Relaxed structures: amorphous SiO2/HfO2 with an oxide layer of 50% Pr and 50% V

Each slab has the added oxide between SiO2 below and HfO2 above. Learned potentials melted, quenched and relaxed it. DFT then relaxed only its middle, for up to 12 steps.

A slab (Hf24O112Pr4Si24V4), relaxed in r2SCAN:
168
Lattice="10.5 0 0 0 10.5 0 0 0 30" pbc="T T F"
O 3.003 5.303 5.396
O 2.218 7.992 5.43
O 0.328 6.162 5.629
O 0.389 10.054 5.666
O 3.948 2.685 5.95
Si 1.937 6.441 5.934
O 3.007 0.001 5.959
O 8.006 0.011 6.087
Si 4.059 4.326 6.242
O 5.602 4.932 6.176
O 9.13 8.247 6.155
Si 1.809 9.397 6.192
O 8.254 5.712 6.394
Si 9.542 6.713 6.507
Si 9.46 9.825 6.45
Si 3.913 1.186 6.669
O 5.473 0.71 6.825
Si 6.841 5.403 7.174
Si 6.946 0.243 7.331
O 2.064 6.485 7.559
O 3.537 4.511 7.723
O 1.465 8.93 7.754
O 9.767 10.467 7.94
O 6.519 6.773 7.997
O 10.076 6.903 8.034
O 3.166 1.264 8.114
O 7.048 4.171 8.229
O 6.835 9.361 8.201
O 7.665 1.368 8.282
Si 1.074 7.456 8.395
Si 9.141 1.09 8.956
O 5.312 2.219 9.129
Si 6.793 7.977 9.056
O 10.055 2.446 9.192
Si 3.576 4.869 9.285
Si 4.126 1.169 9.47
Si 6.152 3.563 9.459
O 5.072 4.689 9.836
O 2.517 3.813 9.875
O 3.237 6.32 9.861
O 8.065 7.609 9.975
O 1.109 7.672 9.969
O 4.731 10.25 9.951
O 5.563 7.941 10.104
O 9.069 0.484 10.43
Si 10.268 3.144 10.688
O 0.018 4.758 10.722
O 3.348 1.526 10.82
O 6.936 3.317 10.83
Si 2.366 7.204 10.872
Si 4.737 8.995 10.998
Si 2.502 2.831 11.145
O 3.237 8.467 11.317
O 0.999 2.375 11.385
Si 8.238 7.67 11.587
O 9.161 2.952 11.838
O 9.625 6.958 11.913
Si 8.721 0.216 11.968
Si 0.177 5.758 12.009
O 8.282 9.209 11.992
O 1.693 6.357 12.068
Si 7.61 2.855 12.212
O 7.447 1.185 12.397
O 3.148 3.586 12.381
O 5.399 9.152 12.473
O 7.059 7.176 12.588
O 9.929 0.39 13.012
O 10.408 5.069 13.45
O 7.103 3.426 13.603
Si 6.3 8.3 13.581
V 3.402 3.967 14.062
O 3.939 5.501 14.146
O 7.151 9.414 14.433
V 0 0.576 14.678
O 1.767 0.669 14.653
Pr 6.4 1.173 14.682
O 4.683 3.047 14.704
O 4.432 0.13 14.765
O 5.765 7.387 14.821
V 9.964 5.827 15.005
O 2.03 3.731 15.085
O 8.361 6.344 15.065
O 9.848 2.03 15.253
Pr 6.043 5.046 15.325
Si 3.069 0.253 15.539
O 0.55 7.078 15.516
O 10.011 9.882 15.66
O 9.999 4.656 16.15
O 2.753 9.382 16.362
Pr 7.385 8.079 16.513
O 7.665 1.31 16.651
O 3.236 1.358 16.768
Hf 2.597 3.23 16.92
O 4.098 4.547 16.88
Hf 9.123 2.912 16.978
Hf 1.78 7.759 16.982
O 7.452 4.067 17.055
O 0.71 3.115 17.654
O 5.977 6.359 17.668
O 1.907 5.859 17.811
O 6.348 9.474 18.015
O 8.648 6.892 18.289
O 3.449 7.729 18.274
Hf 7.404 0.562 18.507
Hf 4.135 5.743 18.499
O 0.849 8.506 18.512
Pr 4.091 10.135 18.521
O 5.664 1.548 18.622
O 9.189 1.677 18.628
O 9.265 4.295 18.841
Hf 7.328 5.244 18.839
O 1.63 0.5 18.911
Hf 0.713 4.753 19.01
O 2.668 3.664 19.073
O 9.012 9.598 19.211
O 5.385 4.452 19.395
V 0.206 10.094 19.556
Hf 9.152 7.57 20.081
Hf 1.98 2.115 20.198
Hf 2.3 7.785 20.213
Hf 5.669 2.647 20.266
Hf 9.095 2.731 20.338
O 7.413 3.747 20.402
O 0.306 6.377 20.387
O 3.477 6.192 20.485
O 3.406 9.275 20.463
O 7.365 1.214 20.575
O 3.851 1.533 20.594
O 0.503 3.528 20.59
O 7.599 6.428 20.577
O 0.134 1.032 20.712
O 0.441 9.018 20.811
O 2.069 2.277 22.331
O 5.566 2.278 22.328
O 9.067 2.279 22.328
O 2.07 7.525 22.315
O 5.573 7.528 22.314
O 9.076 7.525 22.312
O 2.073 4.995 22.514
O 5.571 4.998 22.506
O 9.072 4.997 22.512
O 2.071 10.25 22.519
O 5.57 10.252 22.522
O 9.073 10.251 22.516
Hf 0.321 0.866 22.81
Hf 3.82 0.867 22.814
Hf 7.322 0.867 22.811
Hf 0.323 6.112 22.794
Hf 3.822 6.114 22.793
Hf 7.322 6.116 22.793
Hf 2.072 3.53 23.913
Hf 5.571 3.533 23.908
Hf 9.069 3.531 23.91
Hf 2.071 8.774 23.902
Hf 5.572 8.776 23.904
Hf 9.073 8.774 23.9
O 0.317 2.232 24.285
O 3.822 2.235 24.288
O 7.319 2.237 24.284
O 0.322 4.675 24.328
O 3.823 4.679 24.328
O 7.318 4.681 24.326
O 0.321 7.476 24.27
O 3.825 7.482 24.266
O 7.324 7.483 24.266
O 0.321 9.919 24.332
O 3.818 9.922 24.337
O 7.324 9.923 24.332

A slab (Hf24O112Pr4Si24V4), relaxed in r2SCAN:
168
Lattice="10.5 0 0 0 10.5 0 0 0 30" pbc="T T F"
O 7.656 1.917 5.542
O 2.867 2.865 5.507
O 5.545 3.432 5.474
O 0.218 3.483 5.469
O 0.972 0.906 5.605
O 0.403 8.743 5.662
O 8.999 10.304 5.662
O 10.279 6.094 5.779
O 8.203 4.44 5.878
Si 1.363 2.436 5.996
Si 7.058 3.302 6.09
Si 9.795 4.607 6.229
O 2.228 7.192 6.192
Si 0.024 10.211 6.184
Si 7.805 0.562 6.407
Si 4.264 2.882 6.353
Si 0.621 7.326 6.402
O 6.435 10.212 6.403
O 4.045 9.175 6.652
O 4.459 1.349 6.882
Si 3.308 7.849 7.201
Si 5.028 10.358 7.185
O 4.31 6.599 7.491
O 1.403 2.57 7.617
O 4.238 3.925 7.61
O 6.815 3.069 7.661
O 10.083 4.404 7.841
O 0.079 10.281 7.821
O 8.265 0.832 7.952
O 2.075 5.135 8.022
O 0.199 7.421 7.987
Si 3.682 5.298 8.244
Si 1.043 3.939 8.417
O 2.537 8.238 8.589
O 5.268 10.115 8.764
Si 9.358 0.05 8.873
Si 6.443 3.177 9.191
Si 1.112 7.878 9.248
O 8.68 9.096 9.2
O 5.096 2.368 9.589
O 6.407 4.743 9.603
O 3.853 5.561 9.839
O 1.283 3.705 9.991
O 7.575 2.52 10.14
O 9.735 0.954 10.164
O 0.675 9.163 10.168
O 1.129 6.662 10.327
Si 5.236 9.481 10.262
O 7.844 6.717 10.365
O 4.358 8.136 10.451
Si 8.062 8.316 10.481
O 6.7 9.089 10.809
Si 6.911 5.522 10.945
Si 4.659 1.776 11.042
Si 4.219 6.625 11.018
O 3.084 2.085 11.139
O 4.718 0.174 11.191
Si 1.867 3.111 11.391
Si 9.917 1.362 11.738
Si 7.355 2.786 11.729
O 5.616 6.16 11.683
O 9.117 8.507 11.676
Si 0.093 9.126 11.704
O 7.573 4.399 11.938
Si 1.387 6.612 11.935
O 0.541 2.458 12.028
O 5.796 2.395 12.081
O 3.037 6.632 12.151
O 8.524 1.895 12.421
O 0.019 0.038 12.453
O 2.551 4.079 12.494
O 1.124 8.174 12.509
O 0.433 5.668 12.74
O 3.016 0.368 13.717
O 8.206 6.687 13.777
V 3.038 4.348 14.211
O 8.596 9.454 14.411
O 4.587 4.911 14.475
O 5.946 8.075 14.527
V 7.634 8.028 14.593
Pr 2.517 8.586 14.707
Pr 10.045 5.624 14.885
O 2.025 5.403 14.971
V 2.477 1.072 15.121
O 2.896 2.863 15.156
O 0.985 0.057 15.32
O 0.132 2.928 15.296
O 0.384 7.897 15.408
Hf 9.904 9.503 15.949
O 8.355 3.936 16.08
Pr 5.493 6.328 16.085
O 8.049 7.576 16.226
O 3.408 0.317 16.284
V 9.395 2.586 16.288
O 3.57 7.529 16.301
O 8.879 0.871 16.394
O 1.688 1.958 18.006
O 9.806 2.829 17.965
O 6.93 5.813 17.983
O 1.661 5.97 18.003
O 9.572 9.249 17.96
O 1.76 9.292 18.033
O 4.399 2.078 18.128
Pr 2.916 3.955 18.066
O 9.461 5.836 18.145
O 4.359 5.879 18.059
O 7.048 9.289 18.14
O 7.242 2.315 18.2
O 4.291 9.265 18.283
Hf 8.176 7.516 18.445
Hf 2.963 7.564 18.357
Hf 3.048 0.466 18.492
Hf 8.086 0.492 18.458
Hf 8.172 4.172 18.507
Hf 0.401 5.819 19.616
Hf 0.443 9.271 19.642
Hf 0.491 2.256 19.677
Hf 5.622 2.315 19.673
Hf 5.534 5.765 19.707
Hf 5.626 9.265 19.714
O 1.429 4.024 19.802
O 6.728 0.529 19.948
O 9.488 0.616 19.914
O 6.748 4.108 19.905
O 6.749 7.49 19.888
O 1.506 7.577 19.928
O 1.55 0.477 20.013
O 4.258 4.041 20.09
O 9.421 4.049 20.115
O 4.193 7.479 20.112
O 9.455 7.633 20.058
O 4.236 0.542 20.172
O 0.106 2.299 21.785
O 5.355 2.298 21.783
O 0.107 5.8 21.786
O 5.357 5.8 21.786
O 0.107 9.299 21.785
O 5.357 9.299 21.786
O 2.828 2.297 21.98
O 8.079 2.296 21.979
O 2.828 5.795 21.98
O 8.079 5.796 21.981
O 2.829 9.294 21.981
O 8.078 9.296 21.981
Hf 3.942 0.546 22.268
Hf 9.192 0.546 22.268
Hf 3.942 4.045 22.268
Hf 9.194 4.045 22.269
Hf 3.943 7.546 22.27
Hf 9.193 7.547 22.269
Hf 1.356 2.295 23.369
Hf 6.606 2.295 23.369
Hf 1.356 5.794 23.371
Hf 6.607 5.794 23.37
Hf 1.357 9.293 23.37
Hf 6.606 9.294 23.369
O 0.061 0.548 23.742
O 5.31 0.55 23.742
O 0.06 4.048 23.743
O 5.311 4.048 23.741
O 0.06 7.55 23.745
O 5.31 7.549 23.744
O 2.502 0.544 23.791
O 7.752 0.544 23.791
O 2.502 4.045 23.794
O 7.752 4.044 23.793
O 2.501 7.542 23.793
O 7.751 7.544 23.793

A slab (Hf24O112Pr4Si24V4), relaxed in r2SCAN:
168
Lattice="10.5 0 0 0 10.5 0 0 0 30" pbc="T T F"
O 1.528 5.65 5.389
O 10.086 7.745 5.488
O 4.692 8.739 5.529
O 2.846 0.21 5.637
O 2.357 2.89 5.59
O 7.409 8.107 5.576
O 0.362 1.265 5.664
O 3.949 4.829 6.013
O 2.122 8.178 6.008
Si 2.369 4.428 6.143
Si 0.961 7.053 6.07
O 8.904 10.155 6.058
Si 1.901 1.433 6.152
Si 8.849 8.543 6.209
Si 3.306 9.261 6.236
O 8.444 2.309 6.289
O 6.804 4.389 6.302
Si 5.981 8.136 6.34
Si 9.491 1.085 6.509
Si 5.364 5.053 6.783
O 5.612 6.641 6.823
Si 8.04 3.655 7.113
O 9.398 4.539 7.364
O 1.598 4.3 7.599
O 0.579 6.617 7.587
O 6.166 9.104 7.647
O 1.927 1.31 7.785
O 8.875 8.168 7.783
O 3.611 9.394 7.835
O 9.86 1.13 8.096
Si 0.256 5.11 8.102
O 5.057 4.369 8.214
O 7.438 3.297 8.59
Si 4.966 9.235 8.726
Si 0.757 1.27 8.901
Si 6.06 3.735 9.303
Si 8.798 8.271 9.371
O 5.038 0.003 9.693
O 0.048 5.275 9.699
O 1.007 10.313 9.677
O 0.7 2.544 9.843
O 4.908 8.002 9.781
O 5.269 2.486 9.876
O 8.354 6.818 9.935
O 8.218 9.601 10.017
O 10.374 8.002 10.079
O 6.381 4.762 10.481
O 2.436 8.023 10.453
Si 9.776 6.357 10.629
Si 1.165 8.984 10.569
Si 5.348 1.158 10.756
Si 3.932 7.641 11.058
O 6.838 0.941 11.349
O 4.186 6.052 11.28
Si 0.941 2.806 11.449
Si 7.906 10.227 11.543
O 2.429 3.462 11.613
Si 5.467 5.16 11.767
O 4.201 1.347 11.903
O 1.245 1.315 12.02
O 9.291 0.37 12.108
O 10.2 3.433 12.179
O 9.848 6.228 12.161
O 0.951 9.303 12.155
O 4.901 3.796 12.428
Si 3.64 2.797 12.463
O 4.113 8.344 12.503
O 7.373 9.096 12.485
Si 0.28 0.239 12.708
O 6.45 5.824 12.814
Pr 8.923 4.657 13.616
Pr 6.22 7.843 13.884
O 3.211 2.681 14.034
O 0.609 0.258 14.261
Pr 2.511 9.077 14.385
O 8.124 6.564 14.684
O 0.621 4.703 14.842
O 1.413 7.224 15.27
O 4.663 9.132 15.349
O 5.711 2.405 15.415
V 4.222 3.267 15.444
O 8.872 2.73 15.497
O 4.672 4.922 15.647
Pr 0.51 1.989 16.058
V 0.985 5.775 16.059
O 5.766 6.957 16.339
O 2.167 10.358 16.346
Hf 7.82 6.488 16.562
O 9.721 10.265 16.598
Hf 7.262 2.4 16.703
O 3.271 2.875 16.716
O 2.799 5.739 16.803
O 9.857 6.118 16.814
O 6.794 0.305 16.934
Si 4.419 6.169 16.938
O 7.571 8.556 16.857
O 7.26 4.53 17.023
Hf 5.495 9.129 17.17
O 0.889 4.26 17.414
V 8.454 10.084 17.583
O 4.079 7.65 17.877
V 2.391 10.449 17.997
O 8.56 1.41 18.161
O 4.138 10.484 18.188
O 1.423 1.418 18.257
O 6.048 2.67 18.395
O 4.771 5.367 18.393
O 1.214 6.494 18.637
Hf 2.531 4.815 18.707
O 8.096 6.328 18.681
O 1.425 9.271 18.747
Hf 10.028 5.294 18.808
Hf 6.657 4.623 19.096
O 8.868 9.257 19.1
O 6.22 8.511 19.305
O 8.617 3.869 19.375
O 3.309 3.236 19.622
O 0.866 4.075 19.85
Hf 4.636 7.406 19.946
Hf 4.892 1.996 20.045
Hf 8.152 2.032 20.096
Hf 1.511 7.743 20.127
Hf 7.976 7.725 20.09
Hf 1.41 2.172 20.157
O 2.953 6.089 20.421
O 6.545 0.824 20.549
O 9.928 6.638 20.475
O 3.236 8.625 20.451
O 3.025 0.986 20.606
O 10.025 1.303 20.567
O 6.343 3.425 20.643
O 6.415 6.238 20.562
O 1.244 2.167 22.212
O 4.745 2.165 22.214
O 8.247 2.168 22.213
O 1.247 7.415 22.212
O 4.746 7.415 22.209
O 8.245 7.417 22.211
O 1.25 4.889 22.408
O 4.748 4.889 22.409
O 8.248 4.89 22.407
O 1.252 10.14 22.41
O 4.748 10.139 22.409
O 8.248 10.141 22.408
Hf 3.001 0.754 22.699
Hf 6.498 0.754 22.698
Hf 10 0.754 22.696
Hf 2.999 6.003 22.696
Hf 6.498 6.004 22.695
Hf 9.999 6.004 22.694
Hf 1.248 3.417 23.797
Hf 4.748 3.418 23.798
Hf 8.249 3.418 23.797
Hf 1.249 8.667 23.796
Hf 4.748 8.666 23.796
Hf 8.247 8.668 23.796
O 2.996 2.126 24.169
O 6.498 2.125 24.169
O 9.998 2.122 24.169
O 2.999 4.567 24.226
O 6.499 4.566 24.223
O 9.998 4.563 24.219
O 3 7.375 24.166
O 6.496 7.374 24.166
O 9.997 7.372 24.166
O 2.999 9.816 24.228
O 6.498 9.815 24.224
O 9.999 9.812 24.219

A slab (Hf24O112Pr4Si24V4), relaxed in r2SCAN:
168
Lattice="10.5 0 0 0 10.5 0 0 0 30" pbc="T T F"
O 2.196 9.582 5.4
O 3.457 1.497 5.539
O 4.907 9.695 5.558
O 2.229 6.995 5.685
O 3.56 4.339 5.782
O 10.252 8.343 5.915
Si 3.481 10.419 5.97
Si 1.383 8.343 6.119
O 7.583 8.795 6.17
Si 2.72 5.62 6.449
Si 3.714 2.834 6.469
Si 6.082 9.27 6.635
O 10.402 2.577 6.68
O 9.355 0.16 6.755
O 1.267 4.969 6.769
Si 9.071 9.065 6.826
O 5.261 2.635 6.989
Si 0.986 3.529 7.443
O 6.335 0.138 7.45
Si 9.438 1.567 7.536
O 5.471 8.047 7.499
O 2.467 2.821 7.566
O 3.37 10.364 7.61
O 7.912 2.169 7.689
O 3.667 6.087 7.695
O 1.453 8.596 7.725
Si 6.341 1.71 7.805
O 9.073 8.654 8.415
Si 4.519 7.212 8.507
Si 2.511 9.425 8.628
O 0.241 3.894 8.817
O 10.253 1.353 8.93
O 9.43 6.233 9.155
O 3.45 8.221 9.218
O 5.841 1.79 9.399
Si 8.965 7.668 9.638
O 5.284 6.487 9.743
O 1.722 10.274 9.732
Si 10.043 4.912 9.813
O 7.432 7.796 10.053
Si 0.508 0.738 10.236
O 8.774 4.256 10.579
O 0.712 5.327 10.843
Si 5.761 1.2 10.907
Si 6.341 6.975 10.879
O 9.892 7.939 10.909
O 5.079 10.202 10.892
O 9.819 10.483 11.046
O 1.28 1.741 11.308
O 7.259 1.216 11.546
O 6.993 5.783 11.726
Si 8.187 4.754 12.017
O 5.773 7.962 11.999
Si 9.935 9.153 11.971
O 4.861 1.938 12.095
O 9.582 2.423 12.194
Si 4.795 9.203 12.159
O 3.335 8.548 12.345
Si 0.573 5.363 12.442
O 0.96 9.231 12.482
Si 0.614 2.428 12.63
Si 8.092 2.037 12.676
O 7.478 3.548 12.826
O 9.466 5.432 12.823
O 1.165 3.926 12.963
O 1.396 6.635 12.977
Si 1.97 8.158 13.115
O 9.01 8.884 13.23
O 5.069 10.172 13.488
Si 4.823 1.328 13.619
O 8.263 1.2 14.016
O 0.653 1.673 14.093
O 3.438 1.396 14.456
O 4.803 7.755 14.519
O 5.865 1.984 14.673
O 1.929 8.472 14.694
O 3.488 5.412 14.912
Pr 9.867 8.501 15.255
V 4.583 6.515 15.587
Pr 3.71 9.573 15.625
Hf 7.525 0.997 15.819
V 0.466 1.49 15.818
Pr 3.944 3.358 15.813
O 5.762 4.982 15.824
O 8.97 4.625 16.047
O 0.904 5.748 16.048
O 8.2 9.771 15.981
O 0.793 10.399 16.094
O 9.348 1.908 16.502
O 1.707 2.406 16.565
O 5.611 0.311 16.735
O 6.137 7.232 16.765
O 3.584 7.35 16.757
V 10.223 5.278 17.012
Hf 7.276 5.51 16.956
O 8.937 6.858 16.954
O 5.619 2.883 17.503
V 5.495 1.372 18.095
O 7.423 1.183 18.281
O 3.693 1.281 18.346
O 0.18 3.841 18.346
O 3.231 3.993 18.297
O 7.838 4.013 18.342
O 3.957 9.208 18.43
O 0.311 1.236 18.599
O 0.124 6.291 18.558
Pr 2.153 7.527 18.622
Hf 5.564 7.899 18.567
O 0.1 8.897 18.609
Hf 9.084 2.307 18.723
O 7.4 8.92 18.665
Hf 1.996 2.401 18.766
O 7.058 6.368 18.947
Hf 9.005 7.625 19.028
O 4.375 6.494 19.314
O 5.573 0.883 19.944
Hf 3.708 4.82 20.07
Hf 0.319 10.265 20.089
Hf 3.757 10.288 20.126
Hf 7.333 10.275 20.123
Hf 7.43 4.815 20.172
Hf 0.297 4.987 20.171
O 2.093 0.927 20.267
O 9.02 0.906 20.266
O 2.005 6.008 20.333
O 1.937 3.511 20.542
O 9.081 3.53 20.545
O 5.575 3.991 20.543
O 9.072 6.132 20.467
O 2.097 8.942 20.545
O 5.566 8.882 20.565
O 9.045 8.901 20.645
O 0.302 10.033 22.239
O 3.798 10.032 22.238
O 7.3 10.033 22.241
O 0.302 4.785 22.257
O 3.801 4.784 22.258
O 7.303 4.786 22.257
O 0.303 2.262 22.448
O 3.806 2.259 22.447
O 7.305 2.262 22.449
O 0.302 7.507 22.44
O 3.803 7.507 22.442
O 7.303 7.507 22.44
Hf 2.055 3.376 22.743
Hf 5.554 3.376 22.744
Hf 9.053 3.377 22.743
Hf 2.053 8.624 22.723
Hf 5.553 8.624 22.723
Hf 9.053 8.623 22.724
Hf 0.304 0.787 23.826
Hf 3.804 0.785 23.826
Hf 7.305 0.787 23.828
Hf 0.302 6.043 23.836
Hf 3.802 6.044 23.837
Hf 7.302 6.044 23.838
O 2.051 4.752 24.212
O 5.553 4.752 24.212
O 9.051 4.752 24.212
O 2.054 9.999 24.192
O 5.551 9.998 24.19
O 9.056 9.996 24.191
O 2.054 1.937 24.263
O 5.556 1.936 24.265
O 9.054 1.936 24.265
O 2.052 7.193 24.257
O 5.553 7.194 24.259
O 9.052 7.193 24.258

A slab (Hf24O112Pr4Si24V4), relaxed in r2SCAN:
168
Lattice="10.5 0 0 0 10.5 0 0 0 30" pbc="T T F"
O 2.8 1.732 5.424
O 3.78 4.45 5.517
O 2.109 9.531 5.656
O 5.702 6.305 5.772
O 2.849 6.98 5.849
Si 3.501 2.99 6.206
Si 4.111 5.93 6.168
O 8.087 7.658 6.242
Si 2.239 0.499 6.354
Si 1.842 8.138 6.498
O 8.111 5.045 6.645
Si 7.133 6.383 6.644
O 0.204 7.961 6.554
O 4.866 2.257 6.696
O 0.777 1.049 6.781
O 9.102 10.183 6.759
Si 9.228 8.556 7.012
O 8.94 2.442 7.069
Si 9.775 1.052 7.368
O 2.535 3.349 7.471
O 3.264 0.193 7.636
Si 8.142 3.76 7.67
O 4.159 5.885 7.791
O 6.579 3.515 7.948
O 2.259 8.384 8.067
Si 5.511 2.351 8.17
O 6.653 6.576 8.186
O 4.837 8.443 8.2
Si 3.508 9.333 8.53
Si 5.133 6.892 8.635
O 8.918 8.432 8.602
O 6.283 1.079 8.816
O 9.939 0.973 8.988
Si 2.794 3.078 9.04
O 4.367 2.756 9.239
O 8.663 4.085 9.181
O 1.748 2.041 9.661
O 2.671 4.527 9.829
O 4.602 6.557 10.127
O 3.212 9.627 10.067
Si 8.791 8.666 10.181
Si 6.813 0.531 10.283
Si 0.314 1.542 10.274
O 8.22 10.177 10.317
O 10.41 5.488 10.448
Si 9.365 4.258 10.576
O 5.666 9.928 10.645
Si 3.301 5.73 10.731
O 2.068 6.843 10.936
O 10.255 8.169 10.88
O 10.092 2.872 10.954
O 7.703 7.846 11.067
Si 0.499 6.744 11.226
Si 4.208 9.934 11.286
O 0.491 0.457 11.429
O 7.018 1.577 11.472
O 8.264 4.795 11.622
O 3.775 0.878 11.882
O 3.696 5.227 12.185
O 3.933 8.807 12.435
Si 7.438 8.24 12.658
O 0.302 6.471 12.892
Si 7.584 5.243 12.99
O 7.02 6.742 13.184
O 8.825 8.979 13.186
O 6.392 9.35 13.159
Pr 0.503 9.648 13.247
O 6.482 4.112 13.281
Si 3.572 1.456 13.371
Pr 7.599 0.734 13.478
O 2.567 2.644 13.601
O 5.096 1.892 13.851
O 9.961 1.222 14.147
Pr 2.737 4.825 14.107
O 8.743 5.161 14.133
O 3.11 0.111 14.247
V 3.652 8.901 14.183
Si 10.102 5.99 14.305
O 2.294 7.985 14.331
Si 5.824 3.23 14.428
O 0.551 4.963 15.116
O 6.959 2.519 15.327
O 4.832 4.184 15.251
O 9.97 7.282 15.288
O 4.715 8.493 15.416
O 0.553 10.085 15.738
V 10.17 0.968 15.822
O 8.566 0.473 16.239
O 2.501 3.985 16.433
O 9.516 2.802 16.637
O 7.652 7.623 16.665
O 1.261 1.835 16.944
V 9.248 7.291 16.916
Hf 0.604 4.063 16.993
Hf 7.661 2.148 17.168
Hf 4.308 4.103 17.22
O 4.081 6.066 17.485
Pr 5.556 7.894 17.533
O 9.321 5.732 17.69
O 3.805 2.052 17.903
O 6.319 3.669 17.895
O 9.948 8.449 17.931
O 6.535 0.672 17.955
O 1.205 5.744 18.111
V 2.336 1.273 18.172
O 2.849 10.133 18.336
O 10.48 0.51 18.842
O 3.342 4.227 19.045
O 10.456 3.616 19.079
O 6.635 6.118 19.227
Hf 2.819 6.194 19.204
O 8.133 2.276 19.445
O 6.812 8.904 19.392
O 4.197 7.671 19.576
Hf 10.287 5.592 19.686
O 1.567 7.87 19.741
Hf 6.749 0.476 19.835
O 2.017 1.979 19.802
Hf 10.411 9.141 19.835
Hf 6.786 4.072 19.862
Hf 10.083 1.898 20.067
O 5.615 2.262 20.197
O 9.231 7.428 20.221
Hf 3.201 9.255 20.16
Hf 3.787 2.939 20.399
Hf 7.279 7.405 20.483
O 8.52 4.928 20.658
O 1.543 5.306 20.68
O 4.917 10.29 20.663
O 8.714 10.46 20.662
O 5.048 4.701 20.758
O 1.46 10.175 20.774
O 3.324 3.622 22.292
O 6.824 3.621 22.294
O 10.324 3.623 22.296
O 3.325 8.871 22.293
O 6.824 8.872 22.294
O 10.323 8.873 22.292
O 3.325 0.898 22.489
O 6.825 0.899 22.491
O 10.324 0.9 22.49
O 3.325 6.149 22.491
O 6.826 6.148 22.49
O 10.326 6.151 22.487
Hf 1.574 5.037 22.778
Hf 5.074 5.037 22.778
Hf 8.575 5.036 22.778
Hf 1.573 10.287 22.775
Hf 5.075 10.286 22.777
Hf 8.573 10.287 22.777
Hf 3.325 2.372 23.876
Hf 6.824 2.374 23.878
Hf 10.325 2.372 23.878
Hf 3.325 7.622 23.878
Hf 6.826 7.621 23.877
Hf 10.325 7.622 23.876
O 1.573 8.917 24.248
O 1.574 1.226 24.301
O 5.074 1.226 24.302
O 8.575 1.228 24.303
O 1.577 3.667 24.25
O 5.071 3.667 24.251
O 8.571 3.668 24.252
O 1.573 6.476 24.302
O 5.075 6.476 24.302
O 8.577 6.476 24.303
O 5.074 8.916 24.251
O 8.573 8.917 24.25
